Relaxed point defects in La6WO12 (R-3)

Each is one defect in a periodic cell, named by the atoms that it adds and removes. Nearby atoms may have rearranged, and its site needn't be the most stable one. Unless it was free, the lattice is the bulk crystal's, which may come from another functional.

One O vacancy (La18O35W3, charge +2), loosely relaxed in r2SCAN:
56
Lattice="0 0 -9.9353 5.1525 -8.9245 0 -5.1525 -8.9245 0" pbc="T T T"
W -0.007 -17.827 -9.913
La -0.842 -14.167 -9.79
La 2.365 -11.476 -9.804
La -1.617 -10.04 -9.716
O 1.346 -13.589 -9.227
O -2.158 -12.249 -9.186
O 0.732 -9.896 -9.139
O -3.56 -8.526 -8.864
O 4.045 -7.713 -8.898
O -0.463 -1.554 -8.835
O 1.087 -7.116 -7.681
O -1.583 -6.287 -7.695
O 0.523 -4.295 -7.628
O -0.835 -13.901 -7.311
O 2.196 -11.561 -7.307
O -1.566 -10.214 -7.171
La 1.539 -13.737 -6.817
La -2.366 -12.412 -6.786
La 0.78 -9.653 -6.763
W 0.039 -5.903 -6.615
La -2.61 -8.228 -6.525
La 3.579 -7.095 -6.455
La -0.891 -2.279 -6.527
O 0.768 -15.81 -5.955
O 2.956 -9.277 -5.941
O 1.618 -5.557 -5.567
O -1.142 -4.696 -5.617
O -0.465 -7.437 -5.539
O 1.056 -13.105 -4.407
O -1.656 -12.197 -4.357
O 0.481 -10.334 -4.363
O -2.994 -8.714 -4.2
O -0.583 -1.996 -4.192
O 3.786 -7.251 -4.05
La 0.829 -15.595 -3.536
La 2.811 -9.379 -3.501
W -0.004 -11.909 -3.324
La -3.505 -10.784 -3.247
La -1.523 -4.082 -3.176
La -0.819 -8.268 -3.137
La 2.384 -5.563 -3.12
O -2.151 -6.279 -2.684
O 1.384 -7.722 -2.608
O 0.789 -3.934 -2.584
O -0.509 -13.48 -2.28
O 1.615 -11.556 -2.291
O -1.103 -10.703 -2.214
O 0.5 -16.341 -1.103
O 3.583 -9.34 -1.052
O -3.981 -10.182 -0.993
O -0.811 -7.995 -0.714
O 2.138 -5.658 -0.694
O -1.385 -4.235 -0.739
La 1.536 -7.85 -0.183
La -2.401 -6.355 -0.242
La 0.811 -3.708 -0.146

One O vacancy (La18O35W3, charge +1, atomic moments summing to 0.4 μB), loosely relaxed in r2SCAN:
56
Lattice="0 0 -9.9353 5.1525 -8.9245 0 -5.1525 -8.9245 0" pbc="T T T"
W 5.146 -8.914 -9.924
La -0.837 -14.164 -9.778
La 2.38 -11.471 -9.782
La -1.6 -10.039 -9.743
O 1.355 -13.596 -9.232
O -2.155 -12.238 -9.214
O 0.756 -9.878 -9.184
O -3.555 -8.543 -8.88
O 4.049 -7.716 -8.896
O -0.481 -1.561 -8.865
O 1.091 -7.134 -7.683
O -1.608 -6.314 -7.679
O 0.502 -4.331 -7.65
O -0.814 -13.917 -7.325
O 2.18 -11.563 -7.33
O -1.464 -10.216 -7.238
La 1.563 -13.745 -6.815
La -2.366 -12.375 -6.801
La 0.804 -9.631 -6.79
W 0.018 -5.929 -6.617
La -2.673 -8.341 -6.491
La -0.876 -2.289 -6.484
La 3.585 -7.078 -6.447
O 0.782 -15.803 -5.933
O 2.971 -9.263 -5.931
O -0.486 -7.48 -5.55
O 1.613 -5.581 -5.567
O -1.127 -4.719 -5.59
O 1.074 -13.1 -4.396
O -1.632 -12.217 -4.372
O 0.486 -10.331 -4.369
O -2.991 -8.656 -4.109
O -0.684 -2.018 -4.11
O 3.786 -7.235 -4.037
La 0.828 -15.583 -3.518
La 2.787 -9.364 -3.501
W -0.001 -11.901 -3.325
La -3.539 -10.788 -3.344
La -1.545 -4.088 -3.152
La -0.817 -8.248 -3.136
La 2.388 -5.546 -3.125
O 1.379 -7.687 -2.607
O -2.154 -6.281 -2.649
O 0.784 -3.933 -2.596
O -0.505 -13.469 -2.272
O 1.61 -11.55 -2.278
O -1.11 -10.691 -2.239
O 0.495 -16.328 -1.096
O 3.568 -9.318 -1.062
O -3.998 -10.173 -1.024
O -0.799 -7.985 -0.709
O 2.146 -5.64 -0.693
O -1.378 -4.243 -0.719
La 1.549 -7.828 -0.186
La -2.399 -6.367 -0.211
La 0.816 -3.686 -0.157

One La vacancy (La17O36W3, charge -3), loosely relaxed in r2SCAN:
56
Lattice="0 0 -9.9353 5.1525 -8.9245 0 -5.1525 -8.9245 0" pbc="T T T"
W -0.003 -17.838 -9.916
La 2.382 -11.483 -9.777
La -0.838 -14.185 -9.738
La -1.582 -10.042 -9.721
O 1.354 -13.604 -9.206
O -2.168 -12.22 -9.213
O 0.8 -9.856 -9.238
O 4.001 -7.65 -8.861
O -0.63 -1.499 -8.886
O -3.596 -8.444 -8.835
O 1.116 -7.165 -7.716
O -1.605 -6.328 -7.683
O 0.488 -4.427 -7.722
O -0.802 -13.874 -7.325
O 2.1 -11.578 -7.326
O -1.318 -10.207 -7.321
La 0.835 -9.596 -6.801
La 1.536 -13.756 -6.75
La -2.447 -12.271 -6.745
W -0.005 -5.961 -6.646
La 3.566 -7.019 -6.451
O -3.884 -10.54 -6.377
La -2.792 -8.526 -6.414
La -0.859 -2.284 -6.406
O 2.987 -9.196 -5.959
O 0.743 -15.803 -5.949
O -0.412 -7.535 -5.573
O 1.611 -5.555 -5.589
O -1.116 -4.8 -5.587
O -1.344 -12.362 -4.452
O 0.547 -10.356 -4.356
O 1.242 -13.217 -4.29
O -1.104 -2.14 -4.156
O -2.948 -8.507 -4.128
O 3.761 -7.187 -4.028
La 0.852 -15.664 -3.495
La 2.78 -9.355 -3.486
W 0.057 -11.943 -3.284
La 2.383 -5.426 -3.156
La -0.916 -8.379 -3.13
La -1.543 -4.125 -3.136
O 1.289 -7.636 -2.629
O 0.721 -4.056 -2.563
O -2.17 -6.345 -2.534
O -0.466 -13.482 -2.209
O 1.734 -11.587 -2.247
O -0.869 -10.769 -2.125
O 0.452 -16.258 -1.054
O 3.546 -9.216 -1.082
O -4.003 -10.091 -0.865
O -0.817 -8.014 -0.674
O 2.173 -5.613 -0.701
O -1.356 -4.266 -0.619
La 0.844 -3.619 -0.291
La 1.564 -7.803 -0.234
La -2.419 -6.388 -0.174

One La vacancy (La17O36W3, charge -2, atomic moments summing to 0.8 μB), relaxed in r2SCAN:
56
Lattice="0 0 -9.9353 5.1525 -8.9245 0 -5.1525 -8.9245 0" pbc="T T T"
W -5.147 -8.917 -9.925
La 2.385 -11.504 -9.781
La -0.851 -14.175 -9.723
La -1.57 -10.046 -9.717
O 1.355 -13.616 -9.219
O -2.194 -12.209 -9.197
O 0.81 -9.869 -9.242
O 3.991 -7.641 -8.867
O -0.599 -1.511 -8.894
O -3.59 -8.456 -8.819
O 1.116 -7.179 -7.696
O -1.603 -6.347 -7.712
O 0.477 -4.423 -7.719
O -0.805 -13.865 -7.309
O 2.124 -11.576 -7.337
O -1.326 -10.18 -7.319
La 1.546 -13.748 -6.771
La 0.854 -9.609 -6.804
La -2.442 -12.252 -6.732
W -0.01 -5.957 -6.653
La -2.774 -8.476 -6.457
La 3.559 -7.025 -6.463
La -0.84 -2.275 -6.418
O -3.849 -10.475 -6.238
O 3.003 -9.203 -5.952
O 0.76 -15.794 -5.911
O -0.463 -7.534 -5.569
O 1.594 -5.56 -5.589
O -1.137 -4.802 -5.613
O -1.35 -12.351 -4.443
O 1.237 -13.196 -4.311
O 0.545 -10.34 -4.344
O -1.123 -2.18 -4.169
O -3.017 -8.505 -3.973
O 3.732 -7.176 -4.03
La 0.722 -15.512 -3.466
La 2.819 -9.363 -3.491
W 0.063 -11.936 -3.29
La 2.347 -5.405 -3.158
La -1.536 -4.151 -3.17
La -0.783 -8.429 -3.111
O -2.169 -6.46 -2.711
O 1.316 -7.661 -2.612
O 0.699 -4.049 -2.564
O 1.74 -11.61 -2.259
O -0.453 -13.507 -2.229
O -0.853 -10.778 -2.111
O 3.558 -9.213 -1.08
O 0.472 -16.235 -1.037
O -4.003 -10.068 -0.888
O -0.811 -8.007 -0.693
O 2.167 -5.606 -0.712
O -1.379 -4.326 -0.666
La 0.828 -3.626 -0.289
La 1.585 -7.8 -0.198
La -2.427 -6.409 -0.177

One W vacancy (La18O36W2, charge -6), loosely relaxed in r2SCAN:
56
Lattice="0 0 -9.9353 5.1525 -8.9245 0 -5.1525 -8.9245 0" pbc="T T T"
La -1.641 -10.019 -9.751
La -0.803 -14.251 -9.749
La 2.444 -11.422 -9.749
O 1.398 -13.591 -9.12
O -2.157 -12.26 -9.125
O 0.763 -9.849 -9.124
O -2.904 -8.383 -8.768
O 3.562 -7.242 -8.772
O -0.656 -2.215 -8.77
O 0.979 -7.217 -7.635
O -1.583 -6.16 -7.641
O 0.613 -4.47 -7.641
O -0.725 -13.847 -7.191
O 2.058 -11.557 -7.188
O -1.323 -10.289 -7.195
La 1.571 -13.76 -6.782
La -2.393 -12.324 -6.788
La 0.83 -9.617 -6.786
W 0.002 -5.947 -6.624
La -2.743 -8.509 -6.518
La 3.586 -7.042 -6.518
La -0.84 -2.283 -6.515
O 0.783 -15.868 -5.985
O -3.824 -10.594 -5.983
O 3.045 -9.231 -5.984
O -0.555 -7.501 -5.531
O 1.627 -5.648 -5.532
O -1.073 -4.685 -5.54
O 1.075 -13.16 -4.399
O -1.624 -12.196 -4.406
O 0.557 -10.344 -4.406
O -3.041 -8.613 -3.96
O 3.826 -7.251 -3.958
O -0.779 -1.979 -3.956
La 0.843 -15.562 -3.422
La -3.582 -10.801 -3.42
La 2.748 -9.339 -3.424
W 0.001 -11.898 -3.314
La -0.829 -8.229 -3.151
La 2.397 -5.522 -3.151
La -1.57 -4.084 -3.156
O -2.055 -6.288 -2.751
O 1.328 -7.558 -2.744
O 0.728 -3.998 -2.748
O -0.611 -13.376 -2.297
O 1.585 -11.685 -2.296
O -0.976 -10.629 -2.301
O 0.658 -15.631 -1.168
O -3.56 -10.603 -1.166
O 2.903 -9.462 -1.169
O -0.758 -7.998 -0.816
O 2.16 -5.584 -0.814
O -1.394 -4.26 -0.818
La 1.64 -7.821 -0.186
La -2.442 -6.432 -0.191
La 0.806 -3.593 -0.189

One W vacancy (La18O36W2, charge -5, atomic moments summing to 0.9 μB), loosely relaxed in r2SCAN:
56
Lattice="0 0 -9.9353 5.1525 -8.9245 0 -5.1525 -8.9245 0" pbc="T T T"
La -0.808 -14.241 -9.747
La 2.436 -11.437 -9.74
La -1.608 -10.026 -9.744
O 1.392 -13.588 -9.127
O -2.149 -12.26 -9.137
O 0.764 -9.853 -9.129
O -2.92 -8.37 -8.788
O 3.564 -7.275 -8.787
O -0.633 -2.201 -8.785
O 0.993 -7.208 -7.646
O -1.586 -6.181 -7.646
O 0.602 -4.464 -7.647
O -0.734 -13.859 -7.202
O 2.067 -11.56 -7.198
O -1.327 -10.28 -7.206
La 1.57 -13.765 -6.781
La -2.394 -12.321 -6.791
La 0.835 -9.617 -6.785
W 0.004 -5.948 -6.627
La -2.739 -8.511 -6.495
La 3.589 -7.044 -6.501
La -0.841 -2.281 -6.506
O 0.781 -15.871 -5.976
O -3.822 -10.592 -5.973
O 3.043 -9.234 -5.974
O -0.546 -7.505 -5.536
O 1.626 -5.645 -5.536
O -1.077 -4.69 -5.547
O 1.079 -13.155 -4.392
O -1.624 -12.2 -4.402
O 0.548 -10.34 -4.401
O -3.041 -8.61 -3.965
O 3.825 -7.253 -3.967
O -0.779 -1.974 -3.963
La 0.842 -15.562 -3.431
La -3.589 -10.799 -3.443
La 2.742 -9.335 -3.44
W -0.002 -11.898 -3.311
La -0.833 -8.229 -3.151
La -1.569 -4.079 -3.158
La 2.398 -5.525 -3.148
O 1.329 -7.565 -2.733
O -2.064 -6.284 -2.741
O 0.738 -3.985 -2.738
O -0.6 -13.382 -2.292
O 1.587 -11.666 -2.293
O -0.992 -10.639 -2.291
O 0.637 -15.647 -1.155
O 2.922 -9.477 -1.151
O -3.561 -10.568 -1.15
O -0.759 -7.992 -0.808
O 2.153 -5.586 -0.803
O -1.388 -4.26 -0.813
La 1.617 -7.82 -0.192
La -2.434 -6.409 -0.204
La 0.812 -3.612 -0.192

One interstitial O atom (La18O37W3, charge -2), loosely relaxed in r2SCAN:
58
Lattice="0 0 -9.9353 5.1525 -8.9245 0 -5.1525 -8.9245 0" pbc="T T T"
La -0.825 -14.183 -9.785
La 2.388 -11.475 -9.786
La -1.568 -10.042 -9.789
W 0.001 -0.001 -9.622
O 1.385 -13.607 -9.232
O -2.167 -12.246 -9.237
O 0.779 -9.853 -9.231
O -3.249 -8.478 -9.024
O 3.815 -7.494 -9.023
O -0.575 -1.874 -9.025
O 1.071 -7.179 -7.713
O -1.596 -6.262 -7.72
O 0.529 -4.411 -7.718
O 0.001 -0.002 -7.593
O -0.747 -13.948 -7.327
O 2.148 -11.528 -7.325
O -1.402 -10.226 -7.331
La 1.642 -13.736 -6.813
La -2.407 -12.405 -6.817
La 0.767 -9.571 -6.816
W 0 -5.951 -6.639
La -2.937 -8.585 -6.538
La 3.744 -7.178 -6.539
La -0.811 -2.09 -6.537
O 0.877 -15.716 -5.811
O -3.741 -10.755 -5.816
O 2.863 -9.233 -5.815
O -0.501 -7.503 -5.585
O 1.597 -5.603 -5.586
O -1.1 -4.737 -5.592
O 1.14 -13.072 -4.371
O -1.583 -12.304 -4.378
O 0.443 -10.331 -4.379
O -3.046 -8.618 -3.999
O 3.828 -7.252 -4.005
O -0.781 -1.98 -4.003
La 0.833 -15.583 -3.441
La -3.597 -10.788 -3.443
La 2.769 -9.339 -3.443
W -0.001 -11.901 -3.342
La -0.845 -8.231 -3.188
La 2.402 -5.541 -3.188
La -1.56 -4.072 -3.194
O 1.353 -7.64 -2.667
O -2.136 -6.275 -2.671
O 0.783 -3.937 -2.665
O -0.458 -13.474 -2.266
O 1.594 -11.503 -2.27
O -1.143 -10.712 -2.275
O 0.477 -16.321 -0.903
O -4.066 -10.11 -0.892
O 3.584 -9.273 -0.904
O -0.784 -7.993 -0.799
O 2.164 -5.614 -0.798
O -1.38 -4.245 -0.801
La 1.596 -7.801 -0.199
La -2.394 -6.404 -0.202
La 0.8 -3.656 -0.197

One interstitial O atom (La18O37W3, charge -1, atomic moments summing to 0.9 μB), loosely relaxed in r2SCAN:
58
Lattice="0 0 -9.9353 5.1525 -8.9245 0 -5.1525 -8.9245 0" pbc="T T T"
La -0.816 -14.162 -9.767
La 2.407 -11.488 -9.788
La -1.529 -10.061 -9.802
W -5.096 -8.991 -9.749
O 1.384 -13.609 -9.226
O -2.157 -12.247 -9.239
O 0.794 -9.868 -9.236
O -3.272 -8.56 -9.052
O 3.891 -7.591 -8.953
O -0.495 -1.863 -9.049
O 5.041 -8.815 -7.692
O 1.083 -7.182 -7.693
O -1.616 -6.291 -7.701
O 0.525 -4.434 -7.72
O -0.774 -13.937 -7.326
O 2.156 -11.527 -7.334
O -1.396 -10.205 -7.332
La 1.616 -13.729 -6.799
La -2.414 -12.357 -6.821
La 0.772 -9.572 -6.806
W -0.008 -5.946 -6.635
La -2.888 -8.525 -6.523
La -0.851 -2.092 -6.509
La 3.656 -7.083 -6.401
O -3.778 -10.676 -5.893
O 0.847 -15.716 -5.81
O 2.873 -9.217 -5.806
O -0.516 -7.513 -5.585
O 1.589 -5.608 -5.563
O -1.108 -4.731 -5.597
O 1.136 -13.078 -4.362
O -1.586 -12.291 -4.385
O 0.458 -10.331 -4.374
O -3.029 -8.613 -4.024
O 3.816 -7.242 -3.984
O -0.785 -1.998 -4.026
La -3.594 -10.789 -3.483
La 0.839 -15.585 -3.433
La 2.762 -9.355 -3.427
W -0.001 -11.898 -3.338
La -0.839 -8.231 -3.187
La -1.557 -4.082 -3.181
La 2.4 -5.54 -3.145
O -2.139 -6.281 -2.65
O 1.355 -7.649 -2.638
O 0.79 -3.935 -2.649
O -0.469 -13.458 -2.25
O 1.599 -11.508 -2.262
O -1.139 -10.697 -2.285
O -4.053 -10.132 -1.006
O 0.47 -16.328 -0.948
O 3.591 -9.272 -0.94
O -0.766 -7.987 -0.769
O -1.374 -4.267 -0.779
O 2.184 -5.642 -0.748
La 1.556 -7.811 -0.186
La -2.389 -6.409 -0.2
La 0.814 -3.69 -0.207

One interstitial La atom (La19O36W3, charge +3), loosely relaxed in r2SCAN:
58
Lattice="0 0 -9.9353 5.1525 -8.9245 0 -5.1525 -8.9245 0" pbc="T T T"
La -0.862 -14.135 -9.78
La 2.366 -11.531 -9.779
La -1.512 -10.035 -9.782
O 1.334 -13.632 -9.211
O -2.161 -12.194 -9.215
O 0.822 -9.885 -9.212
O -3.583 -8.564 -9.047
O 4.05 -7.749 -9.048
O -0.472 -1.542 -9.043
O 1.164 -7.094 -7.61
O -1.573 -6.394 -7.611
O 0.404 -4.37 -7.616
O -0.856 -13.92 -7.32
O 2.173 -11.638 -7.326
O -1.323 -10.153 -7.328
La -5.149 -8.921 -7.302
La 1.444 -13.813 -6.824
La -2.38 -12.194 -6.828
La 0.927 -9.708 -6.827
W -0.001 -5.949 -6.605
La -2.304 -8.368 -6.278
La 3.232 -6.738 -6.282
La -0.93 -2.738 -6.287
O 0.786 -15.98 -6.07
O -3.921 -10.54 -6.074
O 3.132 -9.182 -6.076
O -0.298 -7.52 -5.472
O 1.511 -5.413 -5.477
O -1.221 -4.899 -5.486
O 1.059 -13.156 -4.406
O -1.612 -12.197 -4.413
O 0.552 -10.361 -4.413
O -2.919 -8.602 -4.051
O 3.752 -7.157 -4.059
O -0.831 -2.095 -4.058
La 0.843 -15.548 -3.585
La -3.568 -10.813 -3.584
La 2.729 -9.352 -3.584
W -0.002 -11.902 -3.329
La -0.787 -8.23 -3.033
La 2.373 -5.492 -3.034
La -1.589 -4.123 -3.039
O 1.414 -7.674 -2.554
O -2.197 -6.31 -2.557
O 0.782 -3.871 -2.557
O -0.526 -13.446 -2.273
O 1.6 -11.579 -2.277
O -1.085 -10.672 -2.284
O 0.452 -16.275 -1.253
O -4.012 -10.118 -1.248
O 3.553 -9.331 -1.249
O -0.755 -7.96 -0.653
O 2.118 -5.606 -0.65
O -1.364 -4.289 -0.656
W -0.002 -0.007 -0.411
La 1.59 -7.817 -0.173
La -2.407 -6.393 -0.176
La 0.82 -3.654 -0.177

One interstitial La atom (La19O36W3, charge +2, atomic moments summing to 0.9 μB), loosely relaxed in r2SCAN:
58
Lattice="0 0 -9.9353 5.1525 -8.9245 0 -5.1525 -8.9245 0" pbc="T T T"
La -0.856 -14.147 -9.777
La 2.372 -11.521 -9.777
La -1.524 -10.036 -9.779
O 1.34 -13.64 -9.192
O -2.171 -12.197 -9.198
O 0.826 -9.875 -9.195
O -3.465 -8.54 -9.053
O 3.972 -7.659 -9.051
O -0.511 -1.655 -9.048
O 1.158 -7.098 -7.606
O -1.573 -6.384 -7.608
O 0.412 -4.373 -7.612
La -5.149 -8.92 -7.445
O -0.855 -13.91 -7.296
O 2.16 -11.645 -7.303
O -1.311 -10.161 -7.305
La 1.448 -13.827 -6.816
La -2.388 -12.192 -6.822
La 0.94 -9.699 -6.822
W -0.001 -5.949 -6.603
La -2.333 -8.376 -6.29
La 3.256 -6.765 -6.292
La -0.925 -2.707 -6.297
O 0.771 -16 -6.082
O -3.927 -10.519 -6.089
O 3.157 -9.19 -6.088
O -0.316 -7.52 -5.474
O 1.522 -5.429 -5.481
O -1.213 -4.883 -5.488
O 1.051 -13.165 -4.4
O -1.619 -12.186 -4.406
O 0.563 -10.363 -4.409
O 3.755 -7.163 -4.053
O -0.827 -2.09 -4.055
O -2.925 -8.601 -4.049
La 0.837 -15.569 -3.552
La -3.585 -10.795 -3.552
La 2.752 -9.346 -3.553
W -0.002 -11.902 -3.329
La -0.787 -8.232 -3.041
La 2.374 -5.492 -3.044
La -1.592 -4.122 -3.049
O 1.408 -7.665 -2.576
O -2.186 -6.31 -2.579
O 0.776 -3.879 -2.581
O -0.535 -13.438 -2.271
O 1.597 -11.588 -2.275
O -1.075 -10.668 -2.281
O 0.472 -16.213 -1.217
O -3.97 -10.165 -1.211
O 3.49 -9.34 -1.213
O -0.753 -7.968 -0.672
O 2.123 -5.6 -0.672
O -1.372 -4.287 -0.676
W -0.002 -0.006 -0.4
La 1.604 -7.817 -0.18
La -2.415 -6.407 -0.184
La 0.811 -3.639 -0.184

One interstitial W atom (La18O36W4, charge +6), loosely relaxed in r2SCAN:
58
Lattice="0 0 -9.9353 5.1525 -8.9245 0 -5.1525 -8.9245 0" pbc="T T T"
La -0.829 -14.131 -9.78
La 2.348 -11.501 -9.78
La -1.527 -10.062 -9.779
O 1.367 -13.614 -9.156
O -2.167 -12.229 -9.162
O 0.793 -9.863 -9.154
O -3.533 -8.547 -8.907
O 4.011 -7.709 -8.912
O -0.486 -1.595 -8.909
O 1.073 -7.193 -7.673
O -1.606 -6.26 -7.678
O 0.544 -4.403 -7.674
O -0.814 -13.911 -7.234
O 2.147 -11.603 -7.238
O -1.34 -10.19 -7.236
La 1.501 -13.764 -6.802
La -2.361 -12.267 -6.804
La 0.859 -9.673 -6.805
La -2.537 -8.315 -6.755
La 3.316 -6.969 -6.756
La -0.778 -2.569 -6.763
W 0 -5.952 -6.569
O 0.511 -16.311 -6.007
O -4.072 -10.148 -5.995
O 3.55 -9.26 -5.993
O -0.515 -7.498 -5.561
O 1.597 -5.627 -5.561
O -1.085 -4.732 -5.565
W 5.15 -8.927 -4.968
O 1.082 -13.118 -4.371
O -1.599 -12.225 -4.374
O 0.513 -10.353 -4.373
O -3.553 -8.595 -3.943
O 4.071 -7.703 -3.939
O -0.511 -1.543 -3.926
W -0.003 -11.899 -3.366
La 0.776 -15.282 -3.173
La -3.319 -10.888 -3.176
La 2.54 -9.536 -3.182
La -0.86 -8.176 -3.132
La 2.357 -5.586 -3.132
La -1.502 -4.091 -3.133
O 1.339 -7.665 -2.695
O -2.151 -6.25 -2.696
O 0.811 -3.944 -2.701
O -0.546 -13.448 -2.26
O 1.605 -11.59 -2.258
O -1.074 -10.658 -2.26
O 0.483 -16.258 -1.027
O -4.013 -10.144 -1.022
O 3.53 -9.305 -1.027
O -0.797 -7.99 -0.781
O 2.164 -5.625 -0.773
O -1.372 -4.238 -0.779
La 1.524 -7.79 -0.151
La -2.35 -6.35 -0.154
La 0.823 -3.722 -0.157
W -0.001 -0.001 0.001

One interstitial W atom (La18O36W4, charge +5, atomic moments summing to 0.9 μB), loosely relaxed in r2SCAN:
58
Lattice="0 0 -9.9353 5.1525 -8.9245 0 -5.1525 -8.9245 0" pbc="T T T"
La -0.835 -14.146 -9.78
La 2.355 -11.499 -9.76
La -1.54 -10.052 -9.752
O 1.363 -13.631 -9.172
O -2.164 -12.226 -9.168
O 0.793 -9.858 -9.153
O -3.538 -8.533 -8.902
O 4.01 -7.699 -8.92
O -0.488 -1.581 -8.89
O 1.101 -7.177 -7.689
O -1.581 -6.261 -7.687
O 0.54 -4.376 -7.66
O -0.823 -13.888 -7.256
O 2.115 -11.619 -7.261
O -1.341 -10.188 -7.224
La 1.478 -13.781 -6.796
La -2.369 -12.264 -6.8
La 0.875 -9.669 -6.784
La -2.538 -8.295 -6.702
La 3.38 -7 -6.733
La -0.837 -2.547 -6.692
W 0.032 -5.951 -6.576
O -4.122 -10.092 -6.077
O 0.573 -16.176 -5.945
O 3.409 -9.284 -5.938
O -0.475 -7.501 -5.567
O 1.63 -5.626 -5.57
O -1.066 -4.755 -5.548
W 0 -0.002 -4.968
O 1.062 -13.095 -4.386
O -1.633 -12.225 -4.363
O 0.472 -10.349 -4.366
O -3.41 -8.566 -3.999
O -0.573 -1.676 -3.993
O 4.12 -7.76 -3.86
W -0.034 -11.9 -3.357
La 0.834 -15.305 -3.245
La -3.383 -10.849 -3.204
La 2.54 -9.56 -3.236
La -0.876 -8.181 -3.149
La 2.367 -5.59 -3.135
La -1.482 -4.066 -3.139
O 1.341 -7.667 -2.709
O -2.118 -6.23 -2.674
O 0.822 -3.963 -2.678
O -0.544 -13.475 -2.273
O 1.577 -11.589 -2.246
O -1.104 -10.674 -2.244
O 0.486 -16.271 -1.045
O -4.013 -10.154 -1.016
O 3.535 -9.319 -1.033
O -0.795 -8 -0.78
O 2.158 -5.629 -0.767
O -1.366 -4.224 -0.764
La 1.535 -7.805 -0.177
La -2.353 -6.357 -0.174
La 0.828 -3.71 -0.152
W -0.001 -0.002 0

O in place of one La atom (La17O37W3, charge +1), loosely relaxed in r2SCAN:
57
Lattice="0 0 -9.9353 5.1525 -8.9245 0 -5.1525 -8.9245 0" pbc="T T T"
La 2.373 -11.507 -9.84
La -1.538 -10.066 -9.751
La -0.853 -14.173 -9.709
O 1.352 -13.606 -9.23
O -2.167 -12.234 -9.172
O 0.842 -9.84 -9.246
O -0.558 -1.563 -8.931
O -3.537 -8.463 -8.85
O 4.048 -7.701 -8.809
O -1.59 -6.296 -7.704
O 0.501 -4.415 -7.731
O 1.131 -7.184 -7.633
O 2.184 -11.583 -7.36
O -0.764 -13.955 -7.259
O -1.289 -10.187 -7.321
La 1.59 -13.757 -6.766
La 0.89 -9.634 -6.812
La -2.381 -12.289 -6.749
La -2.722 -8.433 -6.645
W 0.016 -5.931 -6.633
La -0.779 -2.289 -6.608
La 3.6 -7.074 -6.404
O -3.8 -10.455 -6.231
O 3.065 -9.33 -5.831
O 0.87 -15.89 -5.736
O 1.6 -5.554 -5.575
O -1.075 -4.668 -5.613
O -0.558 -7.477 -5.543
O -1.324 -12.292 -4.438
O 0.554 -10.28 -4.355
O 1.271 -13.163 -4.337
O 3.702 -7.143 -3.999
O -0.426 -1.818 -3.992
O 0.952 -1.694 -3.869
La 0.683 -15.411 -3.401
La 2.74 -9.274 -3.436
W 0.1 -11.887 -3.328
O -3.855 -9.498 -3.319
La 2.364 -5.328 -3.162
La -1.542 -4.223 -3.171
La -0.805 -8.369 -3.114
O 1.265 -7.676 -2.652
O -2.206 -6.472 -2.748
O 0.699 -3.899 -2.615
O 1.895 -11.524 -2.388
O -0.391 -13.457 -2.237
O -0.764 -10.752 -2.112
O 3.557 -9.17 -1.07
O 0.46 -16.238 -1.033
O -3.989 -10.05 -0.902
O 2.161 -5.579 -0.776
O -1.377 -4.333 -0.759
O -0.803 -8.005 -0.735
La 0.826 -3.592 -0.266
La 1.525 -7.745 -0.162
La -2.411 -6.4 -0.179
W 5.12 -8.868 -0.005

O in place of one La atom (La17O37W3, charge -1), loosely relaxed in r2SCAN:
57
Lattice="0 0 -9.9353 5.1525 -8.9245 0 -5.1525 -8.9245 0" pbc="T T T"
W 0.003 -17.83 -9.911
La 2.386 -11.483 -9.783
La -0.869 -14.179 -9.74
La -1.543 -10.04 -9.675
O 1.335 -13.608 -9.24
O -2.164 -12.223 -9.174
O 0.841 -9.834 -9.224
O 3.964 -7.656 -8.868
O -0.629 -1.542 -8.877
O -3.624 -8.413 -8.818
O 1.137 -7.145 -7.677
O 0.495 -4.387 -7.69
O -1.586 -6.299 -7.644
O -0.811 -13.922 -7.329
O 2.147 -11.592 -7.329
O -1.255 -10.21 -7.284
La 1.515 -13.762 -6.765
La 0.893 -9.62 -6.77
La -2.411 -12.276 -6.7
W 0.01 -5.963 -6.6
O -3.88 -10.521 -6.479
La 3.587 -7.075 -6.469
La -0.797 -2.329 -6.472
La -2.766 -8.524 -6.425
O 0.743 -15.823 -5.929
O 3.063 -9.308 -5.824
O 1.645 -5.546 -5.565
O -0.392 -7.501 -5.534
O -1.067 -4.751 -5.534
O -1.321 -12.366 -4.437
O 1.28 -13.243 -4.281
O 0.562 -10.357 -4.324
O -2.914 -8.543 -4.133
O 3.743 -7.187 -4.002
O -0.598 -2.071 -3.89
O 0.766 -2.583 -3.731
La 0.855 -15.758 -3.501
La 2.763 -9.333 -3.423
W 0.058 -11.957 -3.272
La 2.443 -5.483 -3.196
La -0.91 -8.433 -3.121
La -1.699 -4.228 -3.129
O 0.729 -3.702 -2.751
O 1.338 -7.675 -2.639
O -2.167 -6.362 -2.53
O 1.814 -11.582 -2.303
O -0.443 -13.511 -2.224
O -0.816 -10.815 -2.079
O 0.442 -16.285 -1.054
O 3.534 -9.225 -1.067
O -3.999 -10.096 -0.831
O 2.068 -5.51 -0.824
O -0.804 -8.016 -0.673
O -1.305 -4.286 -0.699
La 1.558 -7.766 -0.191
La -2.413 -6.398 -0.145
La 0.828 -3.537 -0.131
